Relaxed structures from a DFT study of these cases:
- a (100) superlattice of rutile TiO2 and SnO2; 1 and 3 cation planes in turn, stress-free
- rutile SnO2; stress-free

They can include metastable forms, forms that only their symmetry keeps from distorting, and reference structures, such as a clean host or a free molecule. Many lattices were held, and may come from another functional. Learned potentials proposed many of the starting structures, and made any amorphous part.

A crystal, started in the rutile structure (Sn3TiO8), loosely relaxed in PBEsol with the lattice free:
{"group": "P2_1/m", "cell": {"a": 4.733, "b": 6.292, "c": 9.47, "beta": 90.29}, "sites": [["O", "2e", 0.1897, 0.25, 0.8455], ["O", "2e", 0.1932, 0.75, 0.8431], ["O", "2e", 0.2044, 0.75, 0.3558], ["O", "2e", 0.2057, 0.25, 0.3539], ["O", "4f", 0.3069, 0.5005, 0.1], ["O", "4f", 0.3135, 0.0069, 0.5912], ["Sn", "2e", 0.4996, 0.25, 0.0004], ["Sn", "4f", 0.0022, 0.5, 0.2563], ["Ti", "2e", 0.4796, 0.25, 0.5103]]}

A crystal, started in the rutile structure (Sn3TiO8), relaxed in PBEsol with the lattice free:
{"group": "P2", "cell": {"a": 4.732, "b": 3.152, "c": 9.467, "beta": 90.42}, "sites": [["O", "2e", 0.1883, 0.4953, 0.9082], ["O", "2e", 0.1923, 0.4961, 0.4], ["O", "2e", 0.294, 0.9965, 0.1452], ["O", "2e", 0.3096, 0.9962, 0.6555], ["Sn", "1b", 0, 0.996, 0.5], ["Sn", "2e", 0.4967, 0.4968, 0.244], ["Ti", "1a", 0, 0.0601, 0]]}

A crystal, started in the rutile structure (Sn3TiO8), relaxed in r2SCAN+rVV10 with the lattice free:
{"group": "P2", "cell": {"a": 4.712, "b": 3.146, "c": 9.427, "beta": 90.35}, "sites": [["O", "2e", 0.1886, 0.4964, 0.9078], ["O", "2e", 0.1933, 0.4966, 0.4], ["O", "2e", 0.2949, 0.997, 0.1456], ["O", "2e", 0.3084, 0.9967, 0.6552], ["Sn", "1b", 0, 0.9965, 0.5], ["Sn", "2e", 0.4973, 0.4973, 0.2443], ["Ti", "1a", 0, 0.0533, 0]]}

A crystal, started in the rutile structure (Sn3TiO8), relaxed in LDA with the lattice free:
{"group": "P2", "cell": {"a": 4.689, "b": 3.129, "c": 9.379, "beta": 90.34}, "sites": [["O", "2e", 0.1875, 0.4972, 0.9084], ["O", "2e", 0.1927, 0.4967, 0.3996], ["O", "2e", 0.2944, 0.9966, 0.1449], ["O", "2e", 0.309, 0.9969, 0.6553], ["Sn", "1b", 0, 0.9966, 0.5], ["Sn", "2e", 0.4975, 0.4973, 0.2438], ["Ti", "1a", 0, 0.0519, 0]]}
